Relaxed structures: PdPt3S4

In PdPt3S4, one S atom in 16 was replaced by Cl, As or Bi. All runs used one cell of 32 atoms, in which the atoms and the lattice relaxed.

PdPt3S4 (P42/m), relaxed in r2SCAN:
{"group": "P4_2/m", "cell": {"a": 6.442, "c": 6.616}, "sites": [["Pd", "2c", 0, 0.5, 0], ["Pt", "2e", 0, 0, 0.25], ["Pt", "4j", 0.2564, 0.5276, 0.5], ["S", "8k", 0.1958, 0.3055, 0.2279]]}

PdPt3S4 (P42/m), relaxed in PBEsol:
{"group": "P4_2/m", "cell": {"a": 6.389, "c": 6.57}, "sites": [["Pd", "2c", 0, 0.5, 0], ["Pt", "2e", 0, 0, 0.25], ["Pt", "4j", 0.257, 0.5258, 0.5], ["S", "8k", 0.1963, 0.3051, 0.2271]]}

Cl substituting for S in PdPt3S4 (P42/m), 1 in 16, relaxed in r2SCAN:
32
Lattice="-6.4562 6.4722 0.0028 -6.4478 -6.4638 -0.0127 6.4571 0.0038 6.6372" pbc="T T T"
Pt -3.062 -1.676 -0.004
Pt -3.407 1.662 0.004
Pd -6.461 3.23 0.003
S -7.717 -1.953 1.501
S -1.284 -2.004 1.497
S -5.186 1.985 1.513
Cl -5.158 -4.514 1.581
Pt -0.057 -0.089 1.666
Pt -6.446 0.018 1.658
S -4.484 -1.25 1.808
S -8.41 1.28 1.78
S -1.97 1.261 1.793
S -4.493 5.188 1.8
Pt -1.658 -3.416 3.312
Pd -9.681 0.008 3.289
Pd -3.221 0.015 3.316
Pt -1.645 3.055 3.304
Pt -4.782 3.414 3.309
Pt -4.78 -2.97 3.389
S -1.974 -5.202 4.815
S 1.979 -1.263 4.818
S -4.474 -1.227 4.843
S -1.957 1.272 4.807
Pt -6.448 0.026 4.975
Pt 0.009 0.001 4.979
S -1.265 -1.97 5.111
S -5.179 1.999 5.11
S 1.274 1.991 5.144
S -1.265 4.497 5.12
Pd -0.011 -3.195 6.602
Pt -3.045 -1.659 6.626
Pt -3.347 1.688 6.563

Cl substituting for S in PdPt3S4 (P42/m), 1 in 16, relaxed in PBEsol:
32
Lattice="-6.3989 6.4134 0.0017 -6.3912 -6.4058 -0.0109 6.3998 0.0027 6.5928" pbc="T T T"
Pt -3.049 -1.663 -0.004
Pt -3.361 1.651 0.003
Pd -6.405 3.202 0.003
S -1.276 -1.981 1.483
S -7.652 -1.936 1.485
S -5.137 1.965 1.495
Cl -5.113 -4.475 1.556
Pt -6.391 0.017 1.648
Pt -0.05 -0.075 1.659
S -4.448 -1.246 1.802
S -8.335 1.275 1.775
S -1.951 1.255 1.791
S -4.454 5.138 1.794
Pt -1.647 -3.369 3.292
Pd -9.595 0.008 3.266
Pd -3.193 0.011 3.294
Pt -1.636 3.043 3.284
Pt -4.733 3.369 3.286
Pt -4.738 -2.971 3.358
S -1.954 -5.151 4.777
S 1.96 -1.256 4.779
S -4.436 -1.226 4.803
S -1.939 1.262 4.77
Pt -6.39 0.023 4.94
Pt 0.009 0 4.947
S -1.255 -1.954 5.088
S -5.128 1.976 5.081
S 1.265 1.968 5.115
S -1.258 4.459 5.093
Pt -3.311 1.678 6.528
Pd -0.004 -3.175 6.562
Pt -3.033 -1.654 6.583

As substituting for S in PdPt3S4 (P42/m), 1 in 16, relaxed in r2SCAN:
32
Lattice="-6.442 6.4611 0.0114 -6.4377 -6.4568 -0.0039 6.436 0.0057 6.6613" pbc="T T T"
Pt -9.485 -1.59 0.008
Pt -9.774 1.657 0.007
Pt -3.397 1.651 0.012
Pd -6.454 3.206 0.011
As -5.174 -4.482 1.529
S -7.688 -1.962 1.494
S -1.301 -2.034 1.509
S -5.181 1.97 1.532
Pt -6.435 -0.003 1.682
Pt -0.02 -0.043 1.679
S -4.468 -1.267 1.834
S -8.408 1.245 1.839
S -1.956 1.265 1.808
S -4.479 5.192 1.834
Pt -1.702 -3.417 3.323
Pd -3.217 0.029 3.323
Pd 3.215 -0.014 3.346
Pt -1.627 3.073 3.311
Pt -4.786 3.394 3.344
Pt -4.766 -3.03 3.381
S 1.958 -1.279 4.845
S -1.925 1.287 4.795
S -1.983 -5.192 4.863
S -4.477 -1.189 4.887
Pt 0.003 0.015 4.929
Pt -6.45 0.025 5.043
S -1.311 -1.919 5.087
S -5.169 1.985 5.181
S 1.265 1.982 5.158
S -1.264 4.487 5.154
Pd -0.012 -3.195 6.625
Pt 3.371 -1.695 6.66

As substituting for S in PdPt3S4 (P42/m), 1 in 16, relaxed in PBEsol:
32
Lattice="-6.3866 6.409 0.0128 -6.3814 -6.4038 -0.0049 6.3799 0.0065 6.6173" pbc="T T T"
Pt -9.411 -1.574 0.008
Pt -3.358 1.641 0.013
Pd -6.403 3.177 0.013
As -5.12 -4.45 1.518
S -1.296 -2.017 1.493
S -7.622 -1.941 1.476
S -5.133 1.953 1.519
Pt -0.026 -0.054 1.668
Pt -6.377 -0.001 1.673
S -4.43 -1.259 1.828
S -8.332 1.238 1.834
S -1.934 1.259 1.801
S -4.441 5.144 1.829
Pt -1.693 -3.378 3.304
Pd -3.19 0.033 3.3
Pd 3.185 -0.014 3.323
Pt -1.611 3.062 3.288
Pt -4.74 3.353 3.322
Pt -4.72 -3.006 3.368
S -1.967 -5.147 4.825
S 1.938 -1.274 4.806
S -4.439 -1.177 4.848
S -1.908 1.283 4.756
Pt 0.005 0.014 4.888
Pt -6.396 0.027 5.015
S -1.303 -1.9 5.057
S 1.254 1.965 5.132
S -1.258 4.454 5.127
S -5.12 1.969 5.158
Pd -0.016 -3.162 6.575
Pt 3.328 -1.686 6.615
Pt -3.289 1.65 6.617

Bi substituting for S in PdPt3S4 (P42/m), 1 in 16, relaxed in r2SCAN:
32
Lattice="-6.4605 6.5205 0.0445 -6.484 -6.5437 -0.0272 6.4633 0.0487 6.6835" pbc="T T T"
Pt -9.515 -1.605 0.013
Pt -3.432 1.641 0.03
Pd -6.511 3.2 0.044
S -1.376 -2.14 1.488
S -7.701 -1.984 1.469
S -5.209 1.982 1.568
Bi -5.158 -4.615 1.702
Pt -0.121 -0.197 1.67
Pt -6.463 -0.005 1.71
S -8.434 1.248 1.833
S -1.969 1.251 1.799
S -4.5 5.201 1.846
S -4.486 -1.253 1.873
Pt -1.746 -3.478 3.323
Pd -3.225 0.069 3.345
Pt -1.604 3.104 3.293
Pt -4.795 3.431 3.364
Pd -3.241 6.513 3.366
Pt -4.755 -2.917 3.559
S 1.961 -1.273 4.835
S -1.899 1.328 4.764
S -2.043 -5.25 4.859
Pt 0.012 0.039 4.922
S -4.497 -1.082 4.968
S -1.355 -1.892 5.051
Pt -6.502 0.066 5.094
S -5.192 2.038 5.203
S 1.267 2.056 5.239
S -1.273 4.558 5.178
Pd -0.008 -3.141 6.559
Pt -3.273 1.747 6.613
Pt 3.356 -1.703 6.67

Bi substituting for S in PdPt3S4 (P42/m), 1 in 16, relaxed in PBEsol:
32
Lattice="-6.4028 6.4679 0.0446 -6.4262 -6.491 -0.0304 6.4073 0.0502 6.6391" pbc="T T T"
Pt -9.435 -1.583 0.011
Pt -3.395 1.625 0.03
Pd -6.464 3.165 0.043
S -7.628 -1.96 1.447
S -1.374 -2.127 1.472
S -5.161 1.963 1.552
Bi -5.109 -4.581 1.688
Pt -0.127 -0.209 1.656
Pt -6.403 -0.002 1.707
S -8.357 1.242 1.83
S -1.945 1.248 1.787
S -4.461 5.155 1.838
S -4.444 -1.244 1.867
Pt -1.743 -3.44 3.308
Pd -3.195 0.076 3.319
Pt -1.585 3.097 3.265
Pt -4.741 3.387 3.338
Pd -3.213 6.46 3.345
Pt -4.703 -2.893 3.544
S -1.876 1.327 4.72
S -2.027 -5.208 4.823
S 1.943 -1.273 4.792
S -4.455 -1.063 4.929
Pt 0.016 0.037 4.868
S -1.347 -1.87 5.017
Pt -6.448 0.066 5.068
S -1.266 4.523 5.148
S -5.138 2.021 5.178
S 1.253 2.034 5.208
Pd -0.002 -3.096 6.504
Pt 3.308 -1.699 6.625
Pt -3.218 1.736 6.563
